Relaxed surfaces of LuRh2B2 (I4/mmm)

Miller indices refer to the conventional cell with roughly a = 3.8 Å, c = 9.0 Å. A slab's termination, or an adsorbate's site, needn't be the most stable one. Unless it was free, the lattice is the bulk crystal's, which may come from another functional.

A (001) slab (16 B, 8 Lu and 16 Rh atoms), relaxed in r2SCAN:
40
Lattice="5.3608 0 0 0 5.3608 0 0 0 32.7978" pbc="T T F"
Lu 0 0 7.877
B 2.68 0 8.886
B 0 2.68 8.886
Rh 1.363 1.363 9.827
Rh 3.997 1.363 9.827
Rh 1.363 3.997 9.827
Rh 3.997 3.997 9.827
B 0 0 10.958
B 2.68 2.68 11.054
Lu 2.68 0 12.022
Lu 0 2.68 12.022
B 0 0 13.062
B 2.68 2.68 13.054
Rh 1.341 1.341 14.207
Rh 4.02 1.341 14.207
Rh 1.341 4.02 14.207
Rh 4.02 4.02 14.207
B 2.68 0 15.358
B 0 2.68 15.358
Lu 0 0 16.394
Lu 2.68 2.68 16.404
B 2.68 0 17.44
B 0 2.68 17.44
Rh 1.34 1.34 18.591
Rh 4.021 1.34 18.591
Rh 1.34 4.021 18.591
Rh 4.021 4.021 18.591
B 0 0 19.744
B 2.68 2.68 19.736
Lu 2.68 0 20.775
Lu 0 2.68 20.775
B 0 0 21.744
B 2.68 2.68 21.84
Rh 1.317 1.317 22.971
Rh 4.044 1.317 22.971
Rh 1.317 4.044 22.971
Rh 4.044 4.044 22.971
B 2.68 0 23.912
B 0 2.68 23.912
Lu 2.68 2.68 24.921

A (001) slab (8 B, 4 Lu and 8 Rh atoms), relaxed in r2SCAN with the first 10 atoms held:
20
Lattice="3.7907 0 0 0 3.7907 0 0 0 31.7462" pbc="T T F"
Lu 1.895 1.895 12.009
B 0 0 13.061
Rh 1.895 0 14.204
Rh 0 1.895 14.204
B 1.895 1.895 15.347
Lu 0 0 16.399
B 1.895 1.895 17.45
Rh 1.895 0 18.594
Rh 0 1.895 18.594
B 0 0 19.737
Lu 0 0 7.708
B 1.895 1.895 8.686
Rh 1.895 0 9.801
Rh 0 1.895 9.801
B 0 0 10.978
Lu 1.895 1.895 20.789
B 0 0 21.967
Rh 1.895 0 23.019
Rh 0 1.895 23.019
B 1.895 1.895 23.744

A (116) slab (18 B, 9 Lu and 18 Rh atoms), relaxed in r2SCAN:
45
Lattice="5.3608 0 0 0 9.1613 0 0 0 26.2366" pbc="T T F"
B 0 2.912 7.904
Rh 1.349 4.477 8.094
Rh 4.012 4.477 8.094
Lu 0 8.73 8.17
B 0 6.039 8.647
B 2.68 0.309 9.073
Rh 1.356 1.97 9.153
Rh 4.004 1.97 9.153
Lu 2.68 6.532 9.338
B 2.68 3.793 9.618
B 0 7.001 10.252
Lu 0 4.15 10.514
Rh 1.339 8.796 10.573
Rh 4.022 8.796 10.573
B 0 1.394 10.846
B 2.68 4.699 11.498
Lu 2.68 1.904 11.748
Rh 1.343 6.444 11.893
Rh 4.018 6.444 11.893
B 2.68 8.157 12.296
B 0 2.356 12.671
Rh 1.331 4.081 13.118
Rh 4.03 4.081 13.118
Lu 0 8.662 13.118
B 0 5.806 13.565
B 2.68 0.006 13.94
Rh 1.343 1.719 14.344
Rh 4.018 1.719 14.344
Lu 2.68 6.259 14.489
B 2.68 3.464 14.738
B 0 6.769 15.391
Lu 0 4.013 15.723
Rh 1.339 8.529 15.664
Rh 4.022 8.529 15.664
B 0 1.161 15.984
B 2.68 4.37 16.618
Lu 2.68 1.63 16.899
Rh 1.356 6.193 17.084
Rh 4.004 6.193 17.084
B 2.68 7.854 17.164
B 0 2.124 17.59
Rh 1.349 3.686 18.143
Rh 4.012 3.686 18.143
Lu 0 8.594 18.066
B 0 5.251 18.332

A (103) slab (12 B, 6 Lu and 12 Rh atoms), relaxed in r2SCAN:
30
Lattice="3.7907 0 0 -1.8953 7.1832 0 0 0 27.9801" pbc="T T F"
Rh 1.895 1.453 7.725
B 0 6.524 8.118
Lu 1.895 4.093 8.269
B -0.001 2.121 8.624
Rh 1.895 7.051 8.769
Rh 0 5.533 9.95
B -0.001 3.288 10.173
Lu 1.895 1.19 10.484
B 1.895 6.257 10.896
Rh 1.895 4.041 11.102
Rh 0 2.528 12.252
B 0 0.313 12.504
Lu 0 5.374 12.835
B 1.896 3.229 13.167
Rh 1.895 1.024 13.403
Rh 1.896 6.704 14.577
B 1.895 4.499 14.813
Lu 0 2.354 15.145
B 1.896 0.232 15.476
Rh 0 5.2 15.728
Rh 1.896 3.687 16.878
B 1.896 1.471 17.084
Lu 1.896 6.539 17.496
B 0.001 4.44 17.808
Rh 0 2.195 18.031
Rh 1.896 0.677 19.211
B 0.001 5.607 19.356
Lu 1.895 3.636 19.711
B 0 1.205 19.862
Rh 1.896 6.275 20.255

A (112) slab (12 B, 6 Lu and 12 Rh atoms), relaxed in r2SCAN:
30
Lattice="5.1431 0 0 0 5.3608 0 0 0 27.7742" pbc="T T F"
B 2.974 0 7.963
Lu 3.792 2.68 8.083
Rh 1.337 1.314 8.268
Rh 1.337 4.047 8.268
B 4.647 0 8.665
B 1.529 2.68 9.906
Rh 4.878 1.341 10.426
Rh 4.878 4.02 10.426
Lu 2.301 0 10.527
B 3.237 2.68 11.029
B 0.053 0 12.185
Lu 0.953 2.68 12.692
Rh 3.546 1.338 12.762
Rh 3.546 4.023 12.762
B 1.844 0 13.292
B 3.806 2.68 14.482
Rh 2.105 1.343 15.012
Rh 2.105 4.018 15.012
Lu 4.698 0 15.082
B 0.455 2.68 15.589
B 2.414 0 16.745
Lu 3.35 2.68 17.248
Rh 0.772 1.34 17.349
Rh 0.772 4.021 17.349
B 4.122 0 17.868
B 1.004 2.68 19.109
Rh 4.314 1.367 19.506
Rh 4.314 3.994 19.506
Lu 1.859 0 19.691
B 2.677 2.68 19.811
